Relaxed structures: Na2SiTeO6

In Na2SiTeO6, one O atom in 24 (4-fold site) was replaced by F or Cl. All runs used one cell of 40 atoms, in which the atoms and the lattice relaxed.

F substituting for O (4-fold site) in Na2SiTeO6 (R3), 1 in 24, spin-polarized, relaxed in HSE06 (doubtful: the result may have an error that comes from the set-up or the analysis):
40
Lattice="-0.0058 5.8743 5.3413 -4.9829 -2.8847 5.2884 4.9975 -2.8992 5.2942" pbc="T T T"
Si 2.502 -1.524 2.991
Si -2.432 -1.43 3.024
Si 0.011 2.922 3.043
Te 0.052 0.016 3.137
O -0.963 -1.298 4.093
O 1.672 -0.301 4.114
O -0.516 1.554 4.15
Na 0.002 -2.898 5.324
Na 2.364 1.48 5.344
Na 0.024 5.782 5.366
Na 2.464 -1.457 6.169
Na -2.425 -1.438 6.161
Na -0.009 2.973 6.183
O -1.538 -3.261 7.306
O 3.481 -3.142 7.332
O -4.386 -1.35 7.349
O -1.504 0.324 7.335
O 0.951 1.216 7.304
O -1.973 3.062 7.319
O 3.509 0.216 7.37
O 1.024 4.649 7.357
O 0.45 -1.309 7.485
Si -0.026 0.158 8.314
Te 2.501 1.476 8.449
Te -2.514 1.566 8.421
Te 0.022 -2.995 8.491
O -0.848 1.407 9.334
O -1.072 -4.388 9.387
O 1.765 -3.215 9.449
O 1.407 0.245 9.435
O -3.527 0.27 9.421
O 1.86 3.008 9.399
O -3.068 3.086 9.428
O 4.105 1.18 9.451
F -0.763 -0.921 9.582
Na 2.514 -1.409 10.566
Na 0.018 0.152 11.489
O 0.908 -1.644 12.632
O -1.956 0.065 12.614
O 1.066 1.809 12.662

F substituting for O (4-fold site) in Na2SiTeO6 (R3), 1 in 24, spin-polarized, relaxed in PBEsol (doubtful: the result may have an error that comes from the set-up or the analysis):
40
Lattice="-0.0029 5.8954 5.3288 -5.0127 -2.9019 5.2808 5.0274 -2.9132 5.2885" pbc="T T T"
Si 2.516 -1.521 2.988
Si -2.449 -1.441 3.016
Si 0.009 2.933 3.032
Te 0.048 0.013 3.134
O -0.979 -1.316 4.1
O 1.687 -0.302 4.122
O -0.528 1.573 4.154
Na -0.001 -2.91 5.324
Na 2.391 1.48 5.334
Na 0.023 5.817 5.352
Na -2.444 -1.452 6.157
Na 2.477 -1.467 6.168
Na -0.006 2.986 6.174
O -1.554 -3.279 7.278
O 3.497 -3.169 7.302
O -4.42 -1.356 7.316
O 3.537 0.216 7.338
O -1.505 0.305 7.312
O 0.955 1.223 7.273
O -1.981 3.066 7.292
O 1.039 4.663 7.326
O 0.462 -1.307 7.439
Si -0.018 0.153 8.286
Te 2.518 1.483 8.439
Te -2.527 1.56 8.415
Te 0.025 -3.004 8.48
O -0.84 1.388 9.342
O -1.097 -4.4 9.398
O 1.407 0.231 9.429
O -3.557 0.25 9.423
O 1.87 3.031 9.401
O -3.084 3.103 9.428
O 1.79 -3.233 9.451
O 4.142 1.181 9.451
F -0.741 -0.971 9.575
Na 2.528 -1.416 10.556
Na 0.019 0.143 11.478
O 0.911 -1.666 12.598
O -1.964 0.07 12.582
O 1.085 1.801 12.624

F substituting for O (4-fold site) in Na2SiTeO6 (R3), 1 in 24, spin-polarized, relaxed in r2SCAN (doubtful: the result may have an error that comes from the set-up or the analysis):
40
Lattice="-0.0066 5.8781 5.2917 -4.9916 -2.8925 5.2465 5.0064 -2.9081 5.2519" pbc="T T T"
Si 2.507 -1.53 2.962
Si -2.435 -1.432 2.992
Si 0.009 2.924 3.008
Te 0.054 0.013 3.115
O -0.965 -1.311 4.07
O 1.684 -0.303 4.094
O -0.524 1.56 4.126
Na 0.003 -2.896 5.309
Na 2.378 1.474 5.31
Na 0.024 5.788 5.334
Na 2.464 -1.472 6.105
Na -2.425 -1.45 6.099
Na -0.006 2.969 6.114
O -1.543 -3.272 7.236
O 0.947 1.21 7.226
O -1.976 3.061 7.241
O 3.487 -3.156 7.255
O -4.392 -1.355 7.272
O 3.515 0.204 7.291
O -1.509 0.311 7.262
O 1.029 4.644 7.277
O 0.45 -1.316 7.403
Si -0.029 0.15 8.234
Te 0.024 -3.003 8.434
Te 2.502 1.469 8.382
Te -2.52 1.563 8.358
O -1.077 -4.413 9.324
O -0.841 1.411 9.269
O 1.855 3.01 9.332
O 1.785 -3.218 9.382
O 1.401 0.226 9.367
O -3.537 0.257 9.357
O 4.116 1.176 9.384
O -3.079 3.095 9.361
F -0.77 -0.928 9.507
Na 2.517 -1.412 10.502
Na 0.014 0.151 11.381
O 0.903 -1.655 12.514
O -1.961 0.055 12.494
O 1.07 1.799 12.543

Cl substituting for O (4-fold site) in Na2SiTeO6 (R3), 1 in 24, spin-polarized, relaxed in HSE06 (doubtful: the result may have an error that comes from the set-up or the analysis):
40
Lattice="-0.0192 6.0129 5.6723 -5.0508 -2.8477 5.5194 4.9352 -2.8043 5.4336" pbc="T T T"
Si 2.487 -1.463 3.058
Si -2.459 -1.405 3.167
Te 0.028 0.064 3.234
Si 0.015 2.99 3.274
O -0.976 -1.265 4.201
O 1.645 -0.287 4.2
O -0.471 1.575 4.358
Na 1.79 1.49 5.561
Na 2.525 -1.262 6.363
Na -2.478 -1.284 6.481
Na -0.166 3.27 6.549
O -1.661 -3.155 7.561
O 3.38 -2.979 7.605
O -1.571 0.582 7.591
O 0.91 1.542 7.617
O -4.471 -1.221 7.743
O 0.336 -1.031 7.81
O 3.423 0.346 7.822
O -2.024 3.244 7.777
O 0.972 4.857 7.753
Si -0.031 0.453 8.5
Te -0.081 -2.873 8.751
Te -2.595 1.699 8.804
Te 2.488 1.692 8.821
O -1.125 -4.291 9.627
O 1.647 -3.159 9.743
O 1.335 0.46 9.719
O -0.924 1.361 9.709
O -3.569 0.378 9.815
O 1.828 3.196 9.796
O 4.067 1.359 9.864
O -3.066 3.19 9.893
Cl -0.792 -1.438 10.731
Na 2.351 -1.273 10.816
Na -0.073 3.068 11.018
Na -4.947 3.094 11.134
Na -0.078 0.47 12.175
O 0.74 -1.39 13.235
O -2.042 0.319 13.247
O 0.994 2.095 13.233

Cl substituting for O (4-fold site) in Na2SiTeO6 (R3), 1 in 24, spin-polarized, relaxed in PBEsol (doubtful: the result may have an error that comes from the set-up or the analysis):
40
Lattice="-0.006 6.0416 5.607 -5.0544 -2.8513 5.4335 4.9984 -2.8278 5.3932" pbc="T T T"
Si 2.525 -1.471 3.03
Si -2.454 -1.41 3.103
Te 0.046 0.063 3.198
Si 0.015 3.007 3.224
O -0.977 -1.282 4.166
O 1.681 -0.293 4.182
O -0.473 1.596 4.327
Na 1.82 1.478 5.514
Na 2.535 -1.305 6.311
Na -2.464 -1.305 6.376
Na -0.105 3.275 6.469
O -1.615 -3.17 7.435
O 3.464 -3.022 7.488
O -1.537 0.525 7.532
O 0.928 1.525 7.541
O -4.46 -1.208 7.604
O -2.002 3.252 7.64
O 1.029 4.879 7.64
O 0.413 -1.049 7.697
O 3.485 0.341 7.702
Si -0.004 0.422 8.453
Te -0.017 -2.883 8.642
Te -2.574 1.71 8.71
Te 2.529 1.692 8.735
O -1.106 -4.302 9.544
O -0.885 1.417 9.638
O 1.73 -3.16 9.651
O -3.587 0.396 9.729
O 1.369 0.444 9.668
O 1.869 3.22 9.718
O 4.136 1.355 9.776
O -3.077 3.241 9.775
Cl -0.787 -1.327 10.493
Na 2.424 -1.278 10.751
Na -0.037 3.102 10.93
Na -4.975 3.122 10.999
Na 0.009 0.466 12.045
O 0.825 -1.422 13.042
O 1.093 2.104 13.042
O -2 0.33 13.053

Cl substituting for O (4-fold site) in Na2SiTeO6 (R3), 1 in 24, spin-polarized, relaxed in r2SCAN (doubtful: the result may have an error that comes from the set-up or the analysis):
40
Lattice="0.002 6.0148 5.5924 -5.0348 -2.8531 5.4277 4.9725 -2.817 5.3881" pbc="T T T"
Si 2.516 -1.472 3.014
Si -2.441 -1.405 3.1
Te 0.051 0.061 3.194
Si 0.02 2.994 3.226
O -0.964 -1.277 4.155
O 1.68 -0.287 4.16
O -0.462 1.579 4.323
Na 1.807 1.477 5.503
Na -2.448 -1.307 6.343
Na 2.533 -1.29 6.276
Na -0.105 3.26 6.43
O -1.61 -3.177 7.415
O 3.446 -3.002 7.491
O -1.538 0.539 7.499
O 0.931 1.536 7.53
O -4.433 -1.219 7.605
O -1.979 3.232 7.642
O 1.024 4.849 7.628
O 0.404 -1.037 7.684
O 3.46 0.319 7.729
Si 0 0.434 8.406
Te -0.027 -2.883 8.629
Te -2.566 1.696 8.695
Te 2.522 1.681 8.73
O -1.085 -4.312 9.502
O 1.71 -3.151 9.627
O 1.362 0.441 9.639
O -0.889 1.369 9.613
O -3.558 0.378 9.705
O 1.862 3.201 9.695
O 4.115 1.356 9.77
O -3.051 3.211 9.763
Cl -0.775 -1.429 10.577
Na 2.397 -1.279 10.75
Na -0.04 3.074 10.916
Na -4.941 3.101 11
Na -0.004 0.472 11.979
O 0.809 -1.407 13.049
O -1.985 0.298 13.04
O 1.083 2.082 13.029
